Relaxed structures from a DFT study of the aqueous cleavage of the Ge-O bond of GeH2(GeH3)-OH (a cluster model of germanium) by HCl; 3 further explicit waters, its parts already together

They can include metastable forms and fragments. Learned potentials proposed many of the starting structures.

The reactants' complex (1 Cl, 2 Ge, 13 H and 4 O atoms, singlet), relaxed in B3LYP-D4 in a continuum of water:
20
pbc="F F F"
Ge 0.506 0.738 2.222
Ge -0.358 -1.483 1.721
O -0.764 -1.516 -0.143
Cl -0.96 2.681 -1.991
O -2.452 0.269 -0.826
O 1.255 -1.253 -1.664
O 1.792 1.37 -1.447
H -0.43 1.783 1.597
H 1.923 0.878 1.64
H 0.551 0.91 3.75
H -1.731 -1.833 2.31
H 0.629 -2.655 1.808
H -1.449 -0.803 -0.44
H 0.921 1.82 -1.596
H -3.055 -0.044 -1.519
H -1.984 1.056 -1.218
H 2.019 -1.755 -1.338
H 0.064 -1.431 -0.759
H 2.013 1.559 -0.522
H 1.512 -0.291 -1.588

The products' complex (1 Cl, 2 Ge, 13 H and 4 O atoms, singlet), relaxed in B3LYP-D4 in a continuum of water:
20
pbc="F F F"
Ge 0.139 -2.107 0.135
Ge 1.771 -1.061 1.607
O 0.811 1.15 0.522
Cl 2.788 -2.885 2.572
O -1.841 1.593 0.875
O -2.234 1.08 -1.792
O 0.479 0.814 -2.189
H 0.72 -2.182 -1.289
H -0.141 -3.533 0.645
H -1.168 -1.298 0.118
H 3.004 -0.4 0.98
H 1.264 -0.354 2.87
H 1.315 1.913 0.844
H -2.083 1.417 -0.069
H -2.253 0.875 1.379
H 0.705 0.932 -1.234
H -0.139 1.335 0.75
H -2.554 1.835 -2.309
H -1.278 0.986 -2.035
H 0.694 -0.112 -2.379

An intermediate (1 Cl, 2 Ge, 13 H and 4 O atoms, singlet), relaxed in B3LYP-D4 in a continuum of water:
20
pbc="F F F"
Ge -0.152 -1.378 -1.531
Ge -0.54 -1.42 0.869
O 1.782 -1.435 1.251
Cl -2.938 -1.316 0.703
O 2.438 1.057 0.523
O 0.254 2.169 -0.685
O -2.295 1.852 0.335
H 1.322 -1.075 -1.852
H -0.529 -2.76 -2.1
H -1.058 -0.31 -2.167
H -0.511 -2.752 1.624
H -0.435 -0.159 1.728
H 2.255 -2.056 0.674
H -2.59 0.922 0.413
H 2.656 1.622 1.28
H 2.096 -0.525 0.982
H 0.22 1.829 -1.592
H 1.624 1.459 0.124
H -0.652 2.011 -0.325
H -2.946 2.266 -0.253

An intermediate (1 Cl, 2 Ge, 13 H and 4 O atoms, singlet), relaxed in B3LYP-D4 in a continuum of water:
20
pbc="F F F"
Ge 1.652 0.604 -0.673
Ge -0.774 0.792 -0.764
O -0.86 2.292 0.797
Cl 0.411 -1.925 1.95
O -0.972 -0.782 -2.246
O -0.114 0.972 2.945
O -0.345 -2.949 -0.888
H 2.165 0.987 0.724
H 2.234 1.59 -1.708
H 2.089 -0.822 -1.04
H -1.722 -0.033 0.101
H -1.418 1.781 -1.739
H -0.085 -2.626 0.014
H -0.261 3.044 0.659
H -0.39 -0.673 -3.016
H -0.575 1.856 1.661
H -0.812 0.907 3.615
H 0.039 0.04 2.64
H 0.442 -3.406 -1.225
H -0.705 -1.649 -1.807
